Relaxed surfaces of Sb4Ge3O12 (I-43d)

Miller indices refer to the conventional cell with roughly a = 10.4 Å. A slab's termination, or an adsorbate's site, needn't be the most stable one. Unless it was free, the lattice is the bulk crystal's, which may come from another functional.

A (110) slab (6 Ge, 24 O and 8 Sb atoms), relaxed in r2SCAN with the first 18 atoms held:
38
Lattice="9.1379 0 0 -3.046 8.6153 0 0 0 23.0138" pbc="T T F"
O 4.727 4.812 9.922
O 7.773 3.76 9.997
Sb -0.596 5.618 10.047
O 5.523 0.247 10.368
O 3.542 2.264 10.425
Ge 3.807 0.538 10.574
O 1.681 4.351 10.871
O 8.111 1.162 11.062
Sb 5.496 3.84 11.507
Sb 3.973 8.148 11.507
O 6.588 5.47 11.952
O 3.204 0.043 12.143
Ge 2.284 4.846 12.44
O 4 4.555 12.646
O 2.019 6.572 12.588
Sb 0.927 1.311 12.967
O 6.25 8.068 13.017
O 6.25 0.504 13.091
O 4.502 6.498 7.382
Sb 3.555 8.279 8.042
O 7.505 1.432 8.218
O -2.049 6.092 8.822
Ge 5.351 6.079 8.868
O 0.915 2.162 9.277
Sb 2.421 3.415 9.298
O 4.758 7.673 9.508
Ge 8.343 2.125 9.601
O -0.012 7.959 9.585
O 1.511 3.652 13.429
Ge 6.82 6.432 13.413
O 6.281 3.365 13.505
O -0.608 6.47 13.737
Sb 0.898 7.723 13.716
Ge 6.874 1.772 14.146
O -0.526 1.785 14.192
O 5.982 5.739 14.796
Sb 5.078 3.971 14.972
O 6.025 2.191 15.632

A (110) slab with H added as an adsorbate (6 Ge, 1 H, 24 O and 8 Sb atoms, net moment 1 μB), relaxed in r2SCAN with the first 23 atoms held:
39
Lattice="9.1379 0 0 -3.046 8.6153 0 0 0 23.0138" pbc="T T F"
O 4.502 6.498 6.132
Sb 3.555 8.279 6.792
O 7.505 1.432 6.968
O -2.049 6.092 7.572
Ge 5.351 6.079 7.618
O 0.915 2.162 8.027
Sb 2.421 3.415 8.048
O 4.758 7.673 8.258
O -0.012 7.959 8.335
Ge 8.343 2.125 8.351
O 7.773 3.76 8.747
O 4.727 4.812 8.672
Sb -0.596 5.618 8.797
O 5.523 0.247 9.118
O 3.542 2.264 9.175
Ge 3.807 0.538 9.324
O 1.681 4.351 9.621
O 8.111 1.162 9.812
Sb 5.496 3.84 10.257
Sb 3.973 8.148 10.257
O 6.588 5.47 10.702
O 3.204 0.043 10.893
Ge 2.284 4.846 11.19
Sb 0.623 1.269 11.359
O 2.074 6.586 11.35
O 3.964 4.461 11.526
O -2.719 8.036 11.899
O 6.14 0.56 11.983
Ge -2.197 6.35 12.164
O 6.235 3.404 12.311
O 1.387 4.004 12.451
O -0.481 6.309 12.493
Sb 0.913 7.749 12.451
H 0.55 4.467 12.629
O -0.582 1.853 12.773
Ge 6.818 1.83 12.963
O 6.102 5.765 13.606
Sb 5.128 4.057 13.822
O 6.132 2.322 14.508

A (110) slab (6 Ge, 24 O and 8 Sb atoms), relaxed in r2SCAN with the first 23 atoms held:
38
Lattice="9.1379 0 0 -3.046 8.6153 0 0 0 23.0138" pbc="T T F"
O 4.502 6.498 6.132
Sb 3.555 8.279 6.792
O 7.505 1.432 6.968
O -2.049 6.092 7.572
Ge 5.351 6.079 7.618
O 0.915 2.162 8.027
Sb 2.421 3.415 8.048
O 4.758 7.673 8.258
O -0.012 7.959 8.335
Ge 8.343 2.125 8.351
O 7.773 3.76 8.747
O 4.727 4.812 8.672
Sb -0.596 5.618 8.797
O 5.523 0.247 9.118
O 3.542 2.264 9.175
Ge 3.807 0.538 9.324
O 1.681 4.351 9.621
O 8.111 1.162 9.812
Sb 5.496 3.84 10.257
Sb 3.973 8.148 10.257
O 6.588 5.47 10.702
O 3.204 0.043 10.893
Ge 2.284 4.846 11.19
O 4.03 4.64 11.418
O 2 6.554 11.385
Sb 0.722 1.654 11.568
O -2.763 8.152 11.931
O 6.191 0.554 11.987
O 1.501 3.623 12.17
Ge -2.284 6.487 12.162
O 6.131 3.376 12.27
O -0.555 6.357 12.372
Sb 0.839 7.727 12.473
O -0.606 1.99 12.929
Ge 6.796 1.849 12.98
O 6.064 5.77 13.576
Sb 5.067 4.087 13.789
O 6.059 2.367 14.494

A (110) slab (6 Ge, 24 O and 8 Sb atoms), relaxed in HSE06+D4 with the first 23 atoms held:
38
Lattice="9.1379 0 0 -3.046 8.6153 0 0 0 23.0138" pbc="T T F"
O 4.502 6.498 6.132
Sb 3.555 8.279 6.792
O 7.505 1.432 6.968
O -2.049 6.092 7.572
Ge 5.351 6.079 7.618
O 0.915 2.162 8.027
Sb 2.421 3.415 8.048
O 4.758 7.673 8.258
O -0.012 7.959 8.335
Ge 8.343 2.125 8.351
O 7.773 3.76 8.747
O 4.727 4.812 8.672
Sb -0.596 5.618 8.797
O 5.523 0.247 9.118
O 3.542 2.264 9.175
Ge 3.807 0.538 9.324
O 1.681 4.351 9.621
O 8.111 1.162 9.812
Sb 5.496 3.84 10.257
Sb 3.973 8.148 10.257
O 6.588 5.47 10.702
O 3.204 0.043 10.893
Ge 2.284 4.846 11.19
O 4.028 4.633 11.408
O 2 6.55 11.378
Sb 0.721 1.647 11.544
O -2.764 8.152 11.902
O 6.202 0.551 11.974
Ge -2.289 6.492 12.146
O 6.135 3.369 12.246
O 1.512 3.613 12.152
O -0.563 6.372 12.367
Sb 0.84 7.719 12.457
O -0.606 1.987 12.891
Ge 6.8 1.851 12.956
O 6.058 5.764 13.548
Sb 5.073 4.081 13.754
O 6.063 2.374 14.461

A (110) slab with H added as an adsorbate (6 Ge, 1 H, 24 O and 8 Sb atoms, net moment 1 μB), relaxed in HSE06+D4 with the first 23 atoms held:
39
Lattice="9.1379 0 0 -3.046 8.6153 0 0 0 23.0138" pbc="T T F"
O 4.502 6.498 6.132
Sb 3.555 8.279 6.792
O 7.505 1.432 6.968
O -2.049 6.092 7.572
Ge 5.351 6.079 7.618
O 0.915 2.162 8.027
Sb 2.421 3.415 8.048
O 4.758 7.673 8.258
O -0.012 7.959 8.335
Ge 8.343 2.125 8.351
O 7.773 3.76 8.747
O 4.727 4.812 8.672
Sb -0.596 5.618 8.797
O 5.523 0.247 9.118
O 3.542 2.264 9.175
Ge 3.807 0.538 9.324
O 1.681 4.351 9.621
O 8.111 1.162 9.812
Sb 5.496 3.84 10.257
Sb 3.973 8.148 10.257
O 6.588 5.47 10.702
O 3.204 0.043 10.893
Ge 2.284 4.846 11.19
Sb 0.614 1.258 11.324
O 2.083 6.582 11.348
O 3.963 4.456 11.519
O -2.725 8.031 11.859
O 6.153 0.56 11.965
Ge -2.192 6.358 12.145
O 6.24 3.398 12.285
O 1.378 4.01 12.44
Sb 0.919 7.746 12.431
O -0.483 6.328 12.488
H 0.551 4.478 12.628
O -0.58 1.845 12.735
Ge 6.828 1.831 12.935
O 6.109 5.755 13.577
Sb 5.136 4.056 13.783
O 6.14 2.334 14.469
